Relaxed surfaces of Y3Ga7Au4 (Immm)

Miller indices refer to the conventional cell with roughly a = 4.3 Å, b = 9.7 Å, c = 12.8 Å. A slab's termination, or an adsorbate's site, needn't be the most stable one. Unless it was free, the lattice is the bulk crystal's, which may come from another functional.

A (123) slab (12 Au, 21 Ga and 9 Y atoms), relaxed in r2SCAN:
42
Lattice="8.2588 0 0 -3.2407 12.5111 0 0 0 21.8156" pbc="T T F"
Ga 0.389 8.59 7.533
Ga 5.399 0.685 7.711
Ga 7.807 0.139 7.872
Au 0.637 11.044 8.124
Au -0.586 2.624 8.443
Ga 5.19 3.338 8.361
Au 2.92 4.615 8.4
Y -0.788 5.739 8.432
Ga 4.489 6.75 8.502
Au -2.012 8.546 8.461
Y 3.409 9.924 8.453
Ga -1.914 11.125 8.571
Y 2.602 1.461 8.673
Ga 1.951 7.052 8.801
Ga 1.069 3.669 10.103
Ga 1.798 12.041 10.217
Y 0.324 9.163 10.655
Au 5.025 2.061 10.779
Au 3.437 7.959 10.801
Y 7.822 0.772 10.908
Ga 6.201 7.027 10.908
Ga 5.606 9.931 10.86
Ga 6.797 4.123 10.955
Au 0.707 6.095 11.014
Au -0.881 11.993 11.037
Y 3.82 4.891 11.161
Ga 2.346 2.013 11.599
Ga 3.075 10.385 11.712
Ga 2.193 7.002 13.015
Y 4.782 0.082 13.143
Ga 6.058 2.929 13.245
Ga -0.345 7.304 13.313
Y 0.735 4.13 13.363
Au 6.156 5.508 13.354
Y 4.932 8.315 13.383
Au 1.224 9.439 13.415
Au 4.73 11.43 13.372
Ga -1.046 10.716 13.454
Au 3.507 3.01 13.691
Ga 7.836 1.404 13.944
Ga 1.985 0.858 14.105
Ga 3.755 5.464 14.283

A (123) slab with H added as an adsorbate (12 Au, 21 Ga, 1 H and 9 Y atoms), relaxed in r2SCAN with the first 22 atoms held:
43
Lattice="8.2588 0 0 -3.2407 12.5111 0 0 0 21.8156" pbc="T T F"
Ga 0.389 8.59 6.283
Ga 5.399 0.685 6.461
Ga 7.807 0.139 6.622
Au 0.637 11.044 6.874
Ga 5.19 3.338 7.111
Au -0.586 2.624 7.193
Au 2.92 4.615 7.15
Y -0.788 5.739 7.182
Au -2.012 8.546 7.211
Y 3.409 9.924 7.203
Ga 4.489 6.75 7.252
Ga -1.914 11.125 7.321
Y 2.602 1.461 7.423
Ga 1.951 7.052 7.551
Ga 1.069 3.669 8.853
Ga 1.798 12.041 8.967
Y 0.324 9.163 9.405
Au 5.025 2.061 9.529
Au 3.437 7.959 9.551
Y 7.822 0.772 9.658
Ga 6.797 4.123 9.705
Ga 6.201 7.027 9.658
Ga 5.603 9.883 9.655
Au 0.616 6.067 9.783
Au -0.896 11.992 9.798
Y 3.794 4.901 9.974
Ga 2.357 2.019 10.357
Ga 3.063 10.371 10.454
Ga 2.127 6.994 11.651
Y 4.784 0.068 11.892
Au 6.177 5.484 11.95
Ga 6.074 2.893 12.008
Y 0.732 4.099 12.129
Au 4.732 11.368 12.105
Ga -0.377 7.341 12.188
Au 1.242 9.435 12.175
Ga -1.054 10.656 12.19
Y 4.834 8.219 12.276
Au 3.533 3.004 12.49
Ga 7.844 1.35 12.687
Ga 1.996 0.849 12.849
Ga 3.735 5.492 12.987
H 4.144 6.702 14.033

A (123) slab with H added as an adsorbate (12 Au, 21 Ga, 1 H and 9 Y atoms), relaxed in r2SCAN with the first 22 atoms held:
43
Lattice="8.2588 0 0 -3.2407 12.5111 0 0 0 21.8156" pbc="T T F"
Ga 0.389 8.59 6.283
Ga 5.399 0.685 6.461
Ga 7.807 0.139 6.622
Au 0.637 11.044 6.874
Ga 5.19 3.338 7.111
Au -0.586 2.624 7.193
Au 2.92 4.615 7.15
Y -0.788 5.739 7.182
Au -2.012 8.546 7.211
Y 3.409 9.924 7.203
Ga 4.489 6.75 7.252
Ga -1.914 11.125 7.321
Y 2.602 1.461 7.423
Ga 1.951 7.052 7.551
Ga 1.069 3.669 8.853
Ga 1.798 12.041 8.967
Y 0.324 9.163 9.405
Au 5.025 2.061 9.529
Au 3.437 7.959 9.551
Y 7.822 0.772 9.658
Ga 6.797 4.123 9.705
Ga 6.201 7.027 9.658
Ga 5.601 9.921 9.603
Au 0.669 6.08 9.806
Au -0.882 11.984 9.774
Y 3.799 4.911 10.06
Ga 2.335 2 10.322
Ga 3.073 10.381 10.451
Ga 2.213 6.996 11.735
Y 4.781 0.056 11.886
Ga 6.05 2.932 12.009
Au 6.164 5.524 12.024
Y 0.721 4.095 12.113
Y 4.928 8.312 12.131
Ga -1.059 10.655 12.147
Au 4.723 11.421 12.121
Ga -0.309 7.296 12.186
Au 1.251 9.425 12.174
Au 3.505 2.948 12.415
Ga 7.811 1.391 12.697
Ga 1.959 0.809 12.804
Ga 3.75 5.403 13.084
H 3.771 5.828 14.589

A (123) slab with CO added as an adsorbate (12 Au, 1 C, 21 Ga, 1 O and 9 Y atoms), relaxed in r2SCAN with the first 22 atoms held:
44
Lattice="8.2588 0 0 -3.2407 12.5111 0 0 0 21.8156" pbc="T T F"
Ga 0.389 8.59 6.283
Ga 5.399 0.685 6.461
Ga 7.807 0.139 6.622
Au 0.637 11.044 6.874
Ga 5.19 3.338 7.111
Au -0.586 2.624 7.193
Au 2.92 4.615 7.15
Y -0.788 5.739 7.182
Au -2.012 8.546 7.211
Y 3.409 9.924 7.203
Ga 4.489 6.75 7.252
Ga -1.914 11.125 7.321
Y 2.602 1.461 7.423
Ga 1.951 7.052 7.551
Ga 1.069 3.669 8.853
Ga 1.798 12.041 8.967
Y 0.324 9.163 9.405
Au 5.025 2.061 9.529
Au 3.437 7.959 9.551
Y 7.822 0.772 9.658
Ga 6.797 4.123 9.705
Ga 6.201 7.027 9.658
Ga 5.602 9.919 9.602
Au 0.687 6.087 9.776
Au -0.882 11.984 9.783
Y 3.814 4.88 9.914
Ga 2.343 2.003 10.341
Ga 3.084 10.398 10.437
Ga 2.193 7.005 11.75
Y 4.756 0.064 11.93
Ga 6.021 2.927 11.987
Y 0.713 4.128 12.111
Au 6.16 5.511 12.091
Ga -0.35 7.329 12.073
Y 4.92 8.307 12.141
Au 4.751 11.426 12.113
Au 1.26 9.444 12.185
Ga -1.052 10.664 12.16
Au 3.466 3.014 12.444
Ga 7.796 1.406 12.698
Ga 1.945 0.837 12.842
Ga 3.764 5.462 13.035
C 2.146 11.589 14.105
O 2.407 11.137 15.12

A (123) slab with CO added as an adsorbate (12 Au, 1 C, 21 Ga, 1 O and 9 Y atoms), relaxed in r2SCAN with the first 22 atoms held:
44
Lattice="8.2588 0 0 -3.2407 12.5111 0 0 0 21.8156" pbc="T T F"
Ga 0.389 8.59 6.283
Ga 5.399 0.685 6.461
Ga 7.807 0.139 6.622
Au 0.637 11.044 6.874
Ga 5.19 3.338 7.111
Au -0.586 2.624 7.193
Au 2.92 4.615 7.15
Y -0.788 5.739 7.182
Au -2.012 8.546 7.211
Y 3.409 9.924 7.203
Ga 4.489 6.75 7.252
Ga -1.914 11.125 7.321
Y 2.602 1.461 7.423
Ga 1.951 7.052 7.551
Ga 1.069 3.669 8.853
Ga 1.798 12.041 8.967
Y 0.324 9.163 9.405
Au 5.025 2.061 9.529
Au 3.437 7.959 9.551
Y 7.822 0.772 9.658
Ga 6.797 4.123 9.705
Ga 6.201 7.027 9.658
Ga 5.604 9.921 9.619
Au 0.668 6.083 9.768
Au -0.874 11.992 9.782
Y 3.808 4.878 9.912
Ga 2.342 2.008 10.343
Ga 3.09 10.389 10.447
Ga 2.188 6.978 11.714
Y 4.794 0.067 11.894
Ga 6.056 2.914 11.997
Y 0.744 4.124 12.114
Au 6.195 5.496 12.062
Ga -0.346 7.335 12.096
Au 4.743 11.438 12.116
Y 4.888 8.29 12.219
Au 1.274 9.43 12.158
Ga -1.039 10.661 12.162
Au 3.507 3.013 12.435
Ga 7.851 1.408 12.684
Ga 1.995 0.827 12.837
Ga 3.805 5.467 13.034
C 3.955 8.125 14.504
O 3.524 8.084 15.558
